Relaxed surfaces of HgSb2Fr4 (R-3m)

Miller indices refer to the conventional cell with roughly a = 6.5 Å, c = 31.5 Å. A slab's termination, or an adsorbate's site, needn't be the most stable one. Unless it was free, the lattice is the bulk crystal's, which may come from another functional.

A (0001) slab (4 Fr, 1 Hg and 2 Sb atoms), relaxed in r2SCAN+rVV10:
7
Lattice="6.5373 0 0 -3.2687 5.6615 0 0 0 24.6292" pbc="T T F"
Fr 0 0 8.366
Sb 0 3.774 9.642
Fr 3.269 1.887 11.094
Hg 0 3.774 12.315
Fr 0 0 13.535
Sb 0 3.774 14.987
Fr 3.269 1.887 16.264

A (10-11) slab (12 Fr, 3 Hg and 6 Sb atoms), relaxed in r2SCAN+rVV10:
21
Lattice="6.5373 0 0 -3.2687 10.6426 0 0 0 32.0081" pbc="T T F"
Fr 3.271 1.115 8.356
Fr 0.002 6.414 9.219
Sb 0.002 2.66 9.983
Hg 0.002 0.009 10.366
Sb 3.27 8.028 10.813
Fr 3.27 4.275 11.669
Fr 0.001 9.73 12.481
Fr 0.001 1.906 13.924
Fr 3.269 7.416 14.804
Sb 3.269 3.632 15.581
Hg 3.269 1.004 16.004
Sb -0.001 9.019 16.427
Fr 0 5.234 17.204
Fr -0.001 0.101 18.084
Fr 3.268 2.921 19.527
Fr -0.001 8.375 20.339
Sb -0.001 4.623 21.196
Hg -0.002 1.999 21.642
Sb 3.267 9.991 22.025
Fr 3.267 6.237 22.789
Fr 3.266 0.892 23.652

A (1 0 -1 10) slab (16 Fr, 4 Hg and 8 Sb atoms), relaxed in r2SCAN+rVV10 with the first 14 atoms held:
28
Lattice="6.5373 0 0 0 21.5833 0 0 0 30.0436" pbc="T T F"
Fr 0 9.55 12.926
Sb 3.269 7.224 13.228
Fr 0 4.942 13.451
Hg 0 13.466 13.648
Fr 0 0.407 13.845
Sb 3.269 19.708 14.068
Fr 0 17.382 14.37
Fr 3.269 14.5 15.674
Sb 0 12.174 15.976
Fr 3.269 9.892 16.199
Hg 3.269 18.416 16.395
Fr 3.269 5.357 16.592
Sb 0 3.075 16.815
Fr 3.269 0.748 17.117
Fr 0 12.258 8.366
Fr 0 7.724 8.66
Sb 3.269 9.964 8.654
Hg 3.269 8.532 10.896
Fr 3.269 17.048 11.103
Sb 0 14.814 11.342
Fr 3.269 12.443 11.743
Fr 0 19.439 18.301
Sb 3.269 17.067 18.701
Fr 0 14.834 18.94
Hg 0 1.767 19.147
Sb 0 0.334 21.389
Fr 3.269 2.574 21.383
Fr 3.269 19.624 21.678

A (10-17) slab (16 Fr, 4 Hg and 8 Sb atoms), relaxed in r2SCAN+rVV10:
28
Lattice="6.5373 0 0 -3.2687 16.8586 0 0 0 31.5859" pbc="T T F"
Fr 0 7.527 8.198
Sb 3.269 9.74 8.544
Fr 0 12.019 8.627
Hg 3.269 7.961 10.53
Fr 3.269 11.575 12.047
Sb 0 13.961 12.033
Fr 3.269 16.145 12.05
Fr 0 4.167 12.381
Sb 3.269 6.323 12.636
Fr 0 8.679 12.765
Hg 0 12.382 14.18
Sb 0 1.649 15.272
Fr 0 16.185 15.344
Fr 3.269 3.937 15.605
Fr 3.269 8.486 15.981
Fr 3.269 13.096 16.242
Sb 0 10.773 16.314
Hg 0 0.04 17.406
Fr 0 3.743 18.821
Sb 3.269 6.099 18.949
Fr 0 8.255 19.205
Fr 3.269 0.847 19.539
Fr 0 13.136 19.536
Sb 3.269 15.32 19.552
Hg 3.269 4.462 21.056
Fr 0 0.404 22.959
Sb 3.269 2.682 23.042
Fr 0 4.895 23.388
